Relaxed point defects in BaAl2O4 (Pnma)

Each is one defect in a periodic cell, named by the atoms that it adds and removes. Nearby atoms may have rearranged, and its site needn't be the most stable one. Unless it was free, the lattice is the bulk crystal's, which may come from another functional.

One Al vacancy (Al31Ba16O64, charge -3), loosely relaxed in r2SCAN:
111
Lattice="0 -11.7631 0 0 -5.8816 10.2728 -11.1564 -5.8816 0" pbc="T T T"
O -1.146 -11.029 0.135
O -10.089 -15.514 0.156
O -10.065 -12.868 0.203
O -10.065 -9.191 0.202
O -1.159 -8.206 0.164
O -10.089 -6.545 0.157
O -1.157 -2.096 0.162
O -6.383 -12.47 0.546
O -6.386 -9.585 0.546
O -1.263 -5.147 0.512
O -6.425 -15.401 0.639
O -6.424 -6.653 0.639
Al -5.248 -11.026 1.015
Al -5.093 -13.95 1.066
Al -5.096 -8.106 1.066
Al -5.161 -5.143 1.051
Al -0.386 -12.514 1.237
Al -0.387 -9.545 1.236
Al -0.262 -6.577 1.24
Al -0.268 -3.712 1.235
O -3.981 -12.494 1.46
O -3.985 -9.56 1.47
O -3.987 -6.632 1.485
O -3.988 -3.66 1.493
Ba -8.376 -16.907 1.599
Ba -8.298 -13.52 1.801
Ba -8.302 -8.542 1.801
O -10.898 -11.026 2.309
O -0.205 -11.029 2.34
O -0.176 -8.074 2.371
O -0.176 -2.219 2.371
O -5.848 -5.147 2.832
O -5.829 -13.931 2.887
O -5.884 -11.027 2.897
O -5.832 -8.122 2.887
Ba -2.666 -5.15 3.042
Ba -2.89 -11.036 3.144
O -9.433 -18.366 3.791
O -9.433 -15.454 3.791
Al -5.858 -15.431 3.931
Ba -2.599 -13.958 3.868
Ba -2.599 -8.086 3.866
Al -5.858 -6.624 3.933
O -9.322 -12.553 3.984
Al -5.974 -12.465 4.04
Al -5.972 -9.588 4.04
O -9.322 -9.502 3.985
Al -10.454 -11.028 4.14
Al -10.686 -16.91 4.171
Al -10.579 -13.95 4.163
Al -10.581 -8.106 4.164
O -0.706 -6.568 4.463
O -0.707 -3.726 4.461
O -0.742 -12.449 4.557
O -0.743 -9.607 4.554
O -4.362 -15.488 4.915
O -4.361 -6.569 4.916
O -4.411 -12.459 4.994
O -4.408 -9.595 4.992
O -6.504 -16.91 5.105
O -6.508 -13.948 5.172
O -6.564 -11.027 5.234
O -6.508 -8.106 5.172
O -10.513 -19.869 6.013
O -10.511 -13.953 6.012
O -10.482 -11.028 6.03
O -10.444 -16.909 6.115
Al -4.931 -16.91 6.112
Al -4.996 -13.93 6.21
Al -4.987 -11.027 6.208
Al -4.993 -8.12 6.207
Ba -8.333 -18.425 6.256
Ba -8.329 -15.396 6.26
Al -0.629 -15.48 6.35
Al -0.656 -9.527 6.448
Al -0.634 -6.58 6.354
Al -0.666 -12.532 6.453
O -1.911 -14.03 6.615
O -1.909 -8.03 6.622
Ba -8.431 -12.494 6.714
Ba -8.426 -9.559 6.714
O -1.816 -5.148 6.766
O -1.801 -11.029 6.86
O -5.089 -18.384 7.222
O -5.092 -15.432 7.219
O -5.155 -12.484 7.301
O -5.153 -9.567 7.299
O -11.052 -21.385 8.199
O -0.08 -12.783 8.185
O -11.051 -12.437 8.2
O -0.072 -9.276 8.181
O -7.104 -16.909 8.294
O -7.201 -19.807 8.444
O -7.201 -14.011 8.443
O -7.231 -11.027 8.568
Ba -2.804 -15.429 8.779
Ba -2.813 -6.621 8.823
Al -6.076 -18.379 8.956
Ba -9.565 -16.913 8.956
Al -6.075 -15.438 8.958
Al -6.103 -12.514 9.045
Ba -2.713 -12.492 9.008
Ba -2.705 -9.561 8.95
Al -6.101 -9.54 9.045
Al -10.81 -22.792 9.326
Al -10.844 -19.946 9.318
Al -10.841 -13.876 9.317
O -4.842 -16.906 9.44
O -4.849 -13.957 9.477
O -4.865 -11.025 9.516
O -4.849 -8.1 9.477
